Relaxed crystal structures

La2CoSi (R3m), relaxed in r2SCAN:
{"group": "R3m", "cell": {"a": 4.1, "c": 23.046}, "sites": [["La", "3a", 0, 0, 0], ["La", "3a", 0, 0, 0.1645], ["Co", "3a", 0, 0, 0.4135], ["Si", "3a", 0, 0, 0.7497]]}

YCo2Si (Cmcm), relaxed in r2SCAN:
{"group": "Cmcm", "cell": {"a": 3.9, "b": 16.556, "c": 3.823}, "sites": [["Y", "4c", 0, 0.1019, 0.25], ["Co", "4c", 0, 0.4657, 0.25], ["Co", "4c", 0, 0.7505, 0.25], ["Si", "4c", 0, 0.3222, 0.25]]}

YCo2Si (Pnma), relaxed in r2SCAN:
{"group": "Pnma", "cell": {"a": 7.237, "b": 6.249, "c": 5.424}, "sites": [["Y", "4c", 0.0306, 0.25, 0.141], ["Co", "8d", 0.1721, 0.0683, 0.592], ["Si", "4c", 0.3794, 0.25, 0.8605]]}

La2CoSi (P21/m), relaxed in r2SCAN:
{"group": "P2_1/m", "cell": {"a": 8.206, "b": 4.329, "c": 6.054, "beta": 109.89}, "sites": [["La", "2e", 0.0819, 0.25, 0.2719], ["La", "2e", 0.5432, 0.25, 0.2689], ["Co", "2e", 0.747, 0.25, 1.0058], ["Si", "2e", 0.2118, 0.25, 0.8422]]}
